Relaxed surfaces of Ta4PtC3 (P63/mmc)

Miller indices refer to the conventional cell with roughly a = 3.1 Å, c = 23.4 Å. A slab's termination, or an adsorbate's site, needn't be the most stable one. Unless it was free, the lattice is the bulk crystal's, which may come from another functional.

A (10-10) slab with C2Ta4 beyond the crystal's formula (C26Pt8Ta36), relaxed in r2SCAN:
70
Lattice="3.131 0 0 0 23.8535 0 0 0 27.5538" pbc="T T F"
Pt 0 17.89 7.248
Ta 0 13.51 7.728
Ta 0 22.271 7.728
C 1.566 12.188 8.281
C 1.566 23.592 8.281
Ta 1.566 16.125 8.572
Ta 1.566 19.655 8.572
Ta 0 1.011 9.313
Ta 0 10.916 9.313
C 0 14.784 9.363
C 0 20.996 9.363
C 1.566 2.483 9.926
C 1.566 9.444 9.926
Ta 1.566 13.45 10.245
Ta 1.566 22.33 10.245
Pt 1.566 17.89 10.645
Ta 0 3.642 10.863
Ta 0 8.285 10.863
C 0 12.045 11.068
C 0 23.736 11.068
Ta 0 15.776 11.25
Ta 0 20.004 11.25
Pt 1.566 5.963 11.631
Ta 1.566 1.265 11.919
Ta 1.566 10.661 11.919
C 1.566 14.603 12.153
C 1.566 21.178 12.153
C 0 2.578 12.732
C 0 9.348 12.732
Ta 0 13.268 12.967
Ta 0 22.512 12.967
Pt 0 17.89 13.167
Ta 1.566 3.829 13.547
Ta 1.566 8.098 13.547
C 1.566 0 13.777
C 1.566 11.927 13.777
Ta 1.566 15.756 14.007
Ta 1.566 20.025 14.007
Pt 0 5.963 14.387
Ta 0 1.342 14.587
Ta 0 10.585 14.587
C 0 14.505 14.822
C 0 21.275 14.822
C 1.566 2.676 15.401
C 1.566 9.251 15.401
Ta 1.566 13.192 15.635
Ta 1.566 22.588 15.635
Pt 1.566 17.89 15.922
Ta 0 3.849 16.304
Ta 0 8.078 16.304
C 0 0.118 16.486
C 0 11.809 16.486
Ta 0 15.569 16.691
Ta 0 20.211 16.691
Pt 1.566 5.963 16.909
Ta 1.566 1.523 17.308
Ta 1.566 10.404 17.308
C 1.566 14.409 17.628
C 1.566 21.371 17.628
C 0 2.857 18.191
C 0 9.069 18.191
Ta 0 12.938 18.24
Ta 0 22.843 18.24
Ta 1.566 4.198 18.982
Ta 1.566 7.729 18.982
C 1.566 0.261 19.272
C 1.566 11.666 19.272
Ta 0 1.583 19.826
Ta 0 10.344 19.826
Pt 0 5.963 20.305

A (10-10) slab with C4Ta4 beyond the crystal's formula (C28Pt8Ta36), relaxed in r2SCAN:
72
Lattice="3.131 0 0 0 23.8535 0 0 0 29.3615" pbc="T T F"
C 1.566 14.129 7.557
Ta 0 13.002 8.404
Ta 0 22.572 8.573
Ta 1.566 15.472 8.994
C 1.566 0.009 9.186
Pt 0 17.71 9.222
C 1.566 11.653 9.265
Ta 1.566 19.987 9.326
C 0 14.348 10.032
C 0 21.226 10.167
Ta 0 1.227 10.279
Ta 0 10.559 10.324
C 1.566 2.659 10.954
C 1.566 9.141 11.086
Ta 1.566 13.154 11.058
Ta 1.566 22.511 11.091
Pt 1.566 17.944 11.411
Ta 0 15.665 11.795
C 0 0.013 11.975
Ta 0 3.76 11.951
C 0 11.827 11.968
Ta 0 20.099 11.981
Ta 0 8.07 12.08
C 1.566 14.531 12.778
Ta 1.566 1.346 12.895
Pt 1.566 5.927 12.941
C 1.566 21.253 12.907
Ta 1.566 10.534 12.96
Ta 0 13.22 13.724
C 0 2.619 13.768
Pt 0 17.894 13.786
Ta 0 22.555 13.802
C 0 9.27 13.859
Ta 1.566 15.739 14.559
C 1.566 0 14.681
Ta 1.566 3.812 14.654
C 1.566 11.927 14.681
Ta 1.566 20.041 14.707
Ta 1.566 8.114 14.802
C 0 14.584 15.503
Ta 0 1.298 15.559
Pt 0 5.959 15.575
Ta 0 10.634 15.638
C 0 21.235 15.594
Ta 1.566 13.319 16.401
Pt 1.566 17.926 16.421
C 1.566 2.6 16.454
Ta 1.566 22.507 16.466
C 1.566 9.323 16.584
Ta 0 15.783 17.282
Ta 0 3.755 17.38
C 0 12.026 17.394
Ta 0 20.093 17.411
C 0 23.84 17.387
Ta 0 8.189 17.567
Pt 1.566 5.91 17.951
Ta 1.566 1.343 18.271
Ta 1.566 10.7 18.304
C 1.566 14.713 18.276
C 1.566 21.195 18.407
Ta 0 13.295 19.037
Ta 0 22.627 19.083
C 0 2.628 19.194
C 0 9.505 19.33
Ta 1.566 3.867 20.035
Pt 0 6.144 20.139
C 1.566 12.2 20.097
C 1.566 23.844 20.175
Ta 1.566 8.382 20.367
Ta 0 1.281 20.788
Ta 0 10.851 20.958
C 1.566 9.725 21.804
